Relaxed structures: P-3m1 PtSe2(0001) on P63/mmc BN(0001)

4 cells of PtSe2(0001) on 9 of BN(0001), with [2-1-10] along [11-20]; the film is strained by +0.6% and +0.6% in the plane and −1.0% along its normal. The learned potential PET-MAD placed the film on the substrate, for up to three pairs of terminations. DFT then relaxed up to 6 Å on each side of the interface, with the rest of the substrate held and the rest of the film rigid, and the same atoms of each slab alone.

The interface (54 B, 54 N, 12 Pt and 24 Se atoms), relaxed in r2SCAN+rVV10:
144
Lattice="7.5069 0 0 -3.7534 6.5011 0 0 0 48" pbc="T T F"
N 1.268 0.723 7.45
N 3.77 0.723 7.45
N 6.272 0.723 7.45
N 0.016 2.89 7.45
N 2.519 2.89 7.45
N 5.021 2.89 7.45
N -1.235 5.057 7.45
N 1.268 5.057 7.45
N 3.77 5.057 7.45
B 0.017 1.445 7.45
B 2.519 1.445 7.45
B 5.021 1.445 7.45
B -1.234 3.612 7.45
B 1.268 3.612 7.45
B 3.77 3.612 7.45
B -2.486 5.779 7.45
B 0.017 5.779 7.45
B 2.519 5.779 7.45
B 1.242 0.713 10.773
B 3.744 0.713 10.773
B 6.246 0.713 10.773
N -0.01 1.436 10.773
N 2.493 1.436 10.773
N 4.995 1.436 10.773
B -0.01 2.88 10.773
B 2.493 2.88 10.773
B 4.995 2.88 10.773
N -1.261 3.603 10.773
N 1.241 3.603 10.773
N 3.744 3.603 10.773
B -1.261 5.047 10.773
B 1.242 5.047 10.773
B 3.744 5.047 10.773
N -2.512 5.77 10.773
N -0.01 5.77 10.773
N 2.492 5.77 10.773
N 1.251 0.722 14.142
N 3.753 0.722 14.142
N 6.256 0.722 14.142
B 0 1.445 14.142
B 2.502 1.445 14.142
B 5.005 1.445 14.142
N 0 2.889 14.142
N 2.502 2.889 14.142
N 5.005 2.889 14.142
B -1.251 3.612 14.142
B 1.251 3.612 14.142
B 3.753 3.612 14.142
N -1.251 5.056 14.142
N 1.251 5.056 14.142
N 3.753 5.056 14.142
B -2.502 5.779 14.142
B 0 5.779 14.142
B 2.502 5.779 14.142
B 1.251 0.722 17.378
B 3.753 0.722 17.378
B 6.256 0.722 17.378
N 0 1.445 17.378
N 2.502 1.445 17.378
N 5.005 1.445 17.378
B 0 2.889 17.378
B 2.502 2.889 17.378
B 5.005 2.889 17.378
N -1.251 3.612 17.378
N 1.251 3.612 17.378
N 3.753 3.612 17.378
B -1.251 5.056 17.378
B 1.251 5.056 17.378
B 3.753 5.056 17.378
N -2.502 5.779 17.378
N 0 5.779 17.378
N 2.502 5.779 17.378
N 1.251 0.72 20.719
N 3.753 0.72 20.72
N 6.255 0.72 20.721
B -0.001 1.442 20.72
B 2.502 1.442 20.72
B 5.004 1.442 20.72
N -0.001 2.887 20.721
N 2.502 2.887 20.72
N 5.004 2.887 20.721
B -1.252 3.609 20.721
B 1.251 3.609 20.72
B 3.753 3.609 20.72
N -1.252 5.054 20.721
N 1.251 5.054 20.721
N 3.753 5.054 20.721
B -2.503 5.776 20.72
B -0.001 5.776 20.72
B 2.502 5.776 20.72
B 1.237 0.714 24.012
B 3.738 0.714 24.026
B 6.241 0.714 24.046
N -0.014 1.436 24.028
N 2.487 1.436 23.997
N 4.989 1.436 24.047
B -0.014 2.881 24.042
B 2.487 2.88 24.025
N 1.237 3.603 24.038
N 3.738 3.603 24.047
B -1.266 5.049 24.042
B 1.236 5.048 24.049
B 3.739 5.048 24.046
N -2.517 5.771 24.028
N -0.015 5.771 24.038
B 4.989 2.881 24.052
N -1.266 3.603 24.061
N 2.488 5.771 24.055
Se 2.73 1.565 27.458
Se 6.478 1.564 27.457
Se 0.85 4.814 27.456
Se 4.604 4.81 27.457
Pt 0.85 2.647 28.756
Pt 4.603 2.647 28.76
Pt -1.027 5.897 28.756
Pt 2.726 5.897 28.756
Se 0.85 0.48 30.031
Se 4.604 0.478 30.033
Se -1.026 3.731 30.033
Se 2.726 3.731 30.034
Se 2.725 1.565 32.693
Se 6.478 1.565 32.693
Se 0.848 4.815 32.693
Se 4.601 4.815 32.693
Pt 0.848 2.648 33.982
Pt 4.601 2.648 33.982
Pt -1.029 5.899 33.982
Pt 2.725 5.899 33.982
Se 0.848 0.481 35.272
Se 4.601 0.481 35.272
Se -1.029 3.732 35.272
Se 2.725 3.732 35.272
Se 2.727 1.563 37.961
Se 6.48 1.563 37.961
Se 0.85 4.813 37.961
Se 4.604 4.813 37.961
Pt 0.852 2.646 39.234
Pt 4.605 2.646 39.234
Pt -1.025 5.896 39.234
Pt 2.728 5.896 39.234
Se 0.851 0.479 40.528
Se 4.604 0.479 40.528
Se -1.026 3.729 40.528
Se 2.728 3.729 40.528

The strained slab of P-3m1 PtSe2(0001) alone (12 Pt and 24 Se atoms), relaxed in r2SCAN+rVV10:
36
Lattice="7.5069 0 0 -3.7534 6.5011 0 0 0 26.88" pbc="T T F"
Se 2.727 1.559 6.893
Se 6.481 1.559 6.894
Se 0.85 4.81 6.894
Se 4.604 4.81 6.893
Pt 0.851 2.643 8.188
Pt 4.604 2.644 8.187
Pt -1.027 5.894 8.187
Pt 2.727 5.894 8.187
Se 0.85 0.475 9.462
Se 4.604 0.475 9.461
Se -1.027 3.726 9.461
Se 2.726 3.727 9.462
Se 2.728 1.568 12.151
Se 6.481 1.568 12.151
Se 0.851 4.819 12.151
Se 4.604 4.819 12.151
Pt 0.851 2.652 13.441
Pt 4.604 2.652 13.441
Pt -1.026 5.902 13.441
Pt 2.728 5.902 13.441
Se 0.851 0.485 14.73
Se 4.604 0.485 14.73
Se -1.026 3.735 14.73
Se 2.728 3.735 14.73
Se 2.73 1.566 17.419
Se 6.483 1.566 17.419
Se 0.853 4.817 17.419
Se 4.606 4.817 17.419
Pt 0.854 2.649 18.692
Pt 4.608 2.649 18.692
Pt -1.022 5.9 18.692
Pt 2.731 5.9 18.692
Se 0.854 0.482 19.987
Se 4.607 0.482 19.987
Se -1.023 3.733 19.987
Se 2.731 3.733 19.987
